Relaxed surfaces of Ba4P2S (I-42d)

Miller indices refer to the conventional cell with roughly a = 9.7 Å, c = 9.7 Å. A slab's termination, or an adsorbate's site, needn't be the most stable one. Unless it was free, the lattice is the bulk crystal's, which may come from another functional.

A (100) slab with H2O added as an adsorbate (16 Ba, 2 H, 1 O, 8 P and 4 S atoms), relaxed in r2SCAN with the first 18 atoms held:
31
Lattice="0 9.7356 0 -9.754 0 0 0 0 25.554" pbc="T T F"
S -5.338 7.179 6.969
Ba -8.129 6.251 7.212
Ba -5.967 0.476 7.37
P -7.353 3.379 8.086
Ba -4.357 4.419 8.339
Ba -0.673 3.077 8.579
P -3.459 1.297 9.029
P -1.182 6.069 9.064
Ba -4.215 7.91 9.731
Ba -0.662 9.128 9.731
P -7.316 8.519 10.278
Ba -6.673 1.826 10.865
Ba -7.958 5.476 10.865
S 0 2.434 11.527
S -4.877 4.868 11.527
Ba -3.081 1.826 12.189
Ba -1.796 5.476 12.189
P -2.439 8.519 12.776
Ba -5.634 7.965 13.286
Ba -9.082 9.114 13.379
P -6.087 1.263 13.991
P -8.336 5.985 14.031
H -3.206 7.283 14.365
Ba -5.531 4.272 14.504
Ba -9.201 2.844 14.688
P -2.423 3.838 14.986
H -3.308 5.817 15.063
O -3.688 6.776 15.117
Ba -3.236 0.882 15.761
Ba -0.857 6.725 15.991
S -0.413 0.03 16.145

A (100) slab with H2O added as an adsorbate (16 Ba, 2 H, 1 O, 8 P and 4 S atoms), relaxed in r2SCAN with the first 18 atoms held:
31
Lattice="0 9.7356 0 -9.754 0 0 0 0 25.554" pbc="T T F"
S -5.338 7.179 6.969
Ba -8.129 6.251 7.212
Ba -5.967 0.476 7.37
P -7.353 3.379 8.086
Ba -4.357 4.419 8.339
Ba -0.673 3.077 8.579
P -3.459 1.297 9.029
P -1.182 6.069 9.064
Ba -4.215 7.91 9.731
Ba -0.662 9.128 9.731
P -7.316 8.519 10.278
Ba -6.673 1.826 10.865
Ba -7.958 5.476 10.865
S 0 2.434 11.527
S -4.877 4.868 11.527
Ba -3.081 1.826 12.189
Ba -1.796 5.476 12.189
P -2.439 8.519 12.776
Ba -5.551 7.962 13.291
Ba -9.046 9.165 13.34
P -6.125 1.323 13.962
P -8.331 6.029 14.029
Ba -5.512 4.285 14.498
Ba -9.223 2.912 14.717
P -2.462 3.887 14.952
H -5.889 9.688 15.507
Ba -1.11 6.816 15.669
Ba -3.185 0.928 15.828
S -0.36 0.092 16.117
O -5.491 8.902 16.061
H -6.227 8.595 16.604

A (100) slab with H2O added as an adsorbate (16 Ba, 2 H, 1 O, 8 P and 4 S atoms), relaxed in r2SCAN with the first 18 atoms held:
31
Lattice="0 9.7356 0 -9.754 0 0 0 0 25.554" pbc="T T F"
S -5.338 7.179 6.969
Ba -8.129 6.251 7.212
Ba -5.967 0.476 7.37
P -7.353 3.379 8.086
Ba -4.357 4.419 8.339
Ba -0.673 3.077 8.579
P -3.459 1.297 9.029
P -1.182 6.069 9.064
Ba -4.215 7.91 9.731
Ba -0.662 9.128 9.731
P -7.316 8.519 10.278
Ba -6.673 1.826 10.865
Ba -7.958 5.476 10.865
S 0 2.434 11.527
S -4.877 4.868 11.527
Ba -3.081 1.826 12.189
Ba -1.796 5.476 12.189
P -2.439 8.519 12.776
Ba -5.563 7.913 13.209
Ba -9.022 9.243 13.357
P -5.984 1.192 13.931
P -8.363 6.086 13.999
Ba -5.624 4.214 14.55
Ba -9.304 3.044 14.732
P -2.542 3.989 14.99
Ba -1.141 6.932 15.627
Ba -3.233 1.107 15.876
H -6.846 1.743 15.869
S -0.405 0.222 16.129
O -7.29 2.264 16.614
H -7.908 1.619 16.997

A (100) slab (16 Ba, 8 P and 4 S atoms), relaxed in r2SCAN with the first 18 atoms held:
28
Lattice="0 9.7356 0 -9.754 0 0 0 0 25.554" pbc="T T F"
S -5.338 7.179 6.969
Ba -8.129 6.251 7.212
Ba -5.967 0.476 7.37
P -7.353 3.379 8.086
Ba -4.357 4.419 8.339
Ba -0.673 3.077 8.579
P -3.459 1.297 9.029
P -1.182 6.069 9.064
Ba -4.215 7.91 9.731
Ba -0.662 9.128 9.731
P -7.316 8.519 10.278
Ba -6.673 1.826 10.865
Ba -7.958 5.476 10.865
S 0 2.434 11.527
S -4.877 4.868 11.527
Ba -3.081 1.826 12.189
Ba -1.796 5.476 12.189
P -2.439 8.519 12.776
Ba -5.59 8.001 13.218
Ba -9.043 9.204 13.377
P -6.077 1.285 13.993
P -8.336 6.049 14.024
Ba -5.544 4.289 14.472
Ba -9.237 2.934 14.74
P -2.474 3.942 14.969
Ba -1.122 6.875 15.651
Ba -3.268 1.08 15.842
S -0.471 0.168 16.099
